Relaxed point defects in Ag2CdSiSe2S2 (C2)

Each is one defect in a periodic cell, named by the atoms that it adds and removes. Nearby atoms may have rearranged, and its site needn't be the most stable one. Unless it was free, the lattice is the bulk crystal's, which may come from another functional.

Mn in place of one Si atom (Ag12Cd6MnS12Se12Si5, charge -2, atomic moments summing to 4.5 μB), loosely relaxed in r2SCAN:
48
Lattice="4.0881 -8.5126 5.1777 4.0881 8.5126 5.1777 -4.8849 0 10.2661" pbc="T T T"
S 0.701 1.354 1.89
Ag 1.521 -3.014 3.746
Ag 1.617 2.705 3.703
Se -0.326 -1.295 4.417
Cd 3.914 0.09 5.141
Cd 3.981 5.795 5.125
Se 2.108 -4.128 6.057
Se 1.987 1.648 6.101
Ag 0.064 -0.219 6.716
S 4.489 -1.587 7.05
S -1.978 1.291 7.102
S 4.535 4.13 7.08
Mn 2.87 -8.351 7.741
Si 2.866 -2.791 7.743
Si 2.871 2.981 7.744
S 1.242 -1.59 8.44
S 1.206 4.132 8.409
Ag -0.923 -2.858 8.836
Ag 5.66 -0.219 8.783
Ag -0.915 2.8 8.797
Se 3.625 -4.126 9.431
Se -2.914 -1.2 9.407
Se 3.754 1.656 9.394
Cd 1.549 -5.636 10.244
Cd 1.826 0.09 10.341
Cd 1.765 5.803 10.354
Se 6.075 -1.306 11.071
Se -0.212 1.64 11.111
Se -0.354 -4.012 11.172
Ag 4.216 -3.017 11.743
Ag -2.19 -0.038 11.709
Ag 4.114 2.706 11.802
S 2.14 -1.587 12.29
S 2.103 4.131 12.319
Si 0.426 -8.383 12.877
Si 0.428 -2.708 12.875
Si 0.426 2.956 12.874
S -1.255 4.126 13.43
S -1.286 -1.586 13.459
S 5.032 1.341 13.599
Ag 3.031 -0.046 14.05
Se 1.208 -4.007 14.583
Se 1.066 1.644 14.641
Cd -0.7 -5.633 15.503
Se 3.772 -1.206 16.35
Ag 1.767 -2.854 16.921
Ag 1.766 2.792 16.957
S 2.826 1.286 18.653

Mn in place of one Si atom (Ag12Cd6MnS12Se12Si5, atomic moments summing to 2.9 μB), loosely relaxed in r2SCAN:
48
Lattice="4.0881 -8.5126 5.1777 4.0881 8.5126 5.1777 -4.8849 0 10.2661" pbc="T T T"
S 0.562 1.27 1.975
Ag 1.612 2.717 3.66
Ag 1.528 -2.98 3.765
Se -0.329 -1.225 4.386
Cd 4.008 0.059 5.145
Cd 4.108 -5.651 5.221
Cd 4.019 5.787 5.163
Se 2.073 -4.112 6.065
Se 2.058 1.646 6.057
Ag 0.117 -0.128 6.703
S 4.526 -1.603 7.075
S -1.967 1.275 7.102
S 4.543 4.147 7.126
Mn 2.869 -8.453 7.741
Si 2.866 -2.76 7.744
Si 2.87 2.968 7.745
S 1.205 -1.602 8.41
S 1.198 4.148 8.363
Ag 5.607 -0.129 8.788
Ag -0.901 2.807 8.792
Ag -0.963 -2.875 8.858
Se 3.657 -4.11 9.42
Se -2.918 -1.179 9.442
Se 3.684 1.651 9.439
Cd 1.626 -5.653 10.263
Cd 1.731 0.058 10.336
Cd 1.726 5.792 10.319
Se 6.075 -1.236 11.098
Se -0.275 1.653 11.126
Se -0.329 -4.067 11.15
Ag 4.207 -2.982 11.727
Ag -2.242 0.006 11.747
Ag 4.127 2.713 11.845
S 2.132 -1.604 12.306
S 2.11 4.137 12.288
Si 0.426 -8.392 12.876
Si 0.425 -2.759 12.875
Si 0.428 2.963 12.875
S -1.283 -1.6 13.443
S 5.172 1.255 13.519
S -1.253 4.137 13.462
Ag 3.084 -0.002 14.006
Se 1.179 -4.06 14.606
Se 1.132 1.656 14.626
Se 3.776 -1.184 16.312
Ag 1.809 -2.872 16.901
Ag 1.748 2.799 16.967
S 2.817 1.269 18.656

Mn in place of one Si atom (Ag12Cd6MnS12Se12Si5, charge +2, atomic moments summing to 1.4 μB), relaxed in r2SCAN:
48
Lattice="4.0881 -8.5126 5.1777 4.0881 8.5126 5.1777 -4.8849 0 10.2661" pbc="T T T"
S 0.504 1.315 1.908
Ag 1.539 2.704 3.662
Ag 1.506 -2.929 3.751
Se -0.446 -1.264 4.341
Cd 4.057 0.044 5.184
Se 2.08 -4.111 6.041
Se 2.084 1.632 6.031
Ag 0.094 -0.096 6.648
S 4.552 -1.596 7.142
S -1.967 1.263 7.105
S 4.549 4.137 7.149
Si 2.869 -2.766 7.743
Si 2.867 2.944 7.747
Mn 2.878 -8.417 7.753
S 1.185 -1.596 8.345
S 1.184 4.136 8.34
Ag 5.634 -0.093 8.843
Ag -0.898 2.786 8.797
Ag -0.966 -2.851 8.851
Se 3.654 -4.1 9.452
Se -2.929 -1.185 9.472
Se 3.656 1.64 9.465
Cd 1.624 -5.591 10.346
Cd 1.684 0.046 10.301
Cd 1.66 5.692 10.356
Se -0.313 1.621 11.127
Se -0.356 -4.039 11.152
Se 6.198 -1.248 11.151
Ag 4.241 -2.914 11.745
Ag -2.311 0.019 11.804
Ag 4.184 2.707 11.849
S 2.131 -1.584 12.281
S 2.119 4.098 12.32
Si 0.425 -8.427 12.873
Si 0.426 -2.738 12.876
Si 0.424 2.919 12.877
S -1.275 4.093 13.434
S -1.281 -1.581 13.466
S 5.239 1.305 13.578
Ag 3.159 0.02 13.938
Se 1.206 -4.037 14.6
Se 1.169 1.621 14.625
Cd -0.773 -5.591 15.401
Cd -0.811 5.691 15.396
Se 3.779 -1.184 16.276
Ag 1.817 -2.853 16.904
Ag 1.742 2.789 16.956
S 2.816 1.261 18.642
